Relaxed crystal structures

BaSiSe3 (C2/m), relaxed in r2SCAN+rVV10:
{"group": "C2/m", "cell": {"a": 11.265, "b": 9.423, "c": 5.338, "beta": 92.54}, "sites": [["Ba", "4i", 0.1806, 0, 0.7527], ["Si", "4g", 0, 0.336, 0], ["Se", "4i", 0.3928, 0, 0.2218], ["Se", "8j", 0.1241, 0.2076, 0.241]]}

Li2HgSiSe4 (I-42m), relaxed in r2SCAN+rVV10:
{"group": "I-42m", "cell": {"a": 5.743, "c": 11.432}, "sites": [["Li", "4d", 0, 0.5, 0.25], ["Hg", "2a", 0, 0, 0], ["Si", "2b", 0, 0, 0.5], ["Se", "8i", 0.2191, 0.2191, 0.3756]]}

Li2HgSiSe4 (Pmn21), relaxed in r2SCAN+rVV10:
{"group": "Pmn2_1", "cell": {"a": 8.027, "b": 7.069, "c": 6.694}, "sites": [["Li", "4b", 0.2467, 0.3255, 0.005], ["Hg", "2a", 0, 0.145, 0.5052], ["Si", "2a", 0, 0.8248, 0.0012], ["Se", "4b", 0.2257, 0.6657, 0.881], ["Se", "2a", 0, 0.1321, 0.9039], ["Se", "2a", 0, 0.8033, 0.3406]]}

AgCuCdSiSe4 (I-4), relaxed in r2SCAN+rVV10:
{"group": "I-4", "cell": {"a": 5.81, "c": 11.178}, "sites": [["Ag", "2a", 0, 0, 0], ["Cu", "2b", 0, 0, 0.5], ["Cd", "2c", 0, 0.5, 0.25], ["Si", "2d", 0, 0.5, 0.75], ["Se", "8g", 0.206, 0.2618, 0.626]]}

AgCuCdSiSe4 (I-4), relaxed in r2SCAN+rVV10:
{"group": "I-4", "cell": {"a": 5.907, "c": 10.818}, "sites": [["Cd", "2a", 0, 0, 0], ["Cu", "2b", 0, 0, 0.5], ["Ag", "2c", 0, 0.5, 0.25], ["Si", "2d", 0, 0.5, 0.75], ["Se", "8g", 0.2062, 0.2584, 0.6284]]}

Li2MgSiSe4 (Pmn21), relaxed in r2SCAN+rVV10:
{"group": "Pmn2_1", "cell": {"a": 7.939, "b": 7.126, "c": 6.581}, "sites": [["Li", "4b", 0.2442, 0.3287, 0.003], ["Mg", "2a", 0, 0.1451, 0.4976], ["Si", "2a", 0, 0.827, 0.0032], ["Se", "4b", 0.2314, 0.6699, 0.8871], ["Se", "2a", 0, 0.1282, 0.8911], ["Se", "2a", 0, 0.8147, 0.3485]]}

AgCuCdSiSe4 (Pc), relaxed in r2SCAN+rVV10:
{"group": "Pn", "cell": {"a": 8.062, "b": 6.973, "c": 6.715, "beta": 89.73}, "sites": [["Ag", "2a", 0.25, 0.3254, 0], ["Cu", "2a", 0.7589, 0.3153, -0.0095], ["Cd", "2a", 0.5057, 0.853, -0.021], ["Si", "2a", 0.005, 0.8229, -0.0194], ["Se", "2a", 0.2331, 0.6757, 0.8449], ["Se", "2a", 0.7771, 0.648, 0.8839], ["Se", "2a", 0.9914, 0.1336, 0.8749], ["Se", "2a", 0.5186, 0.1975, 0.8206]]}
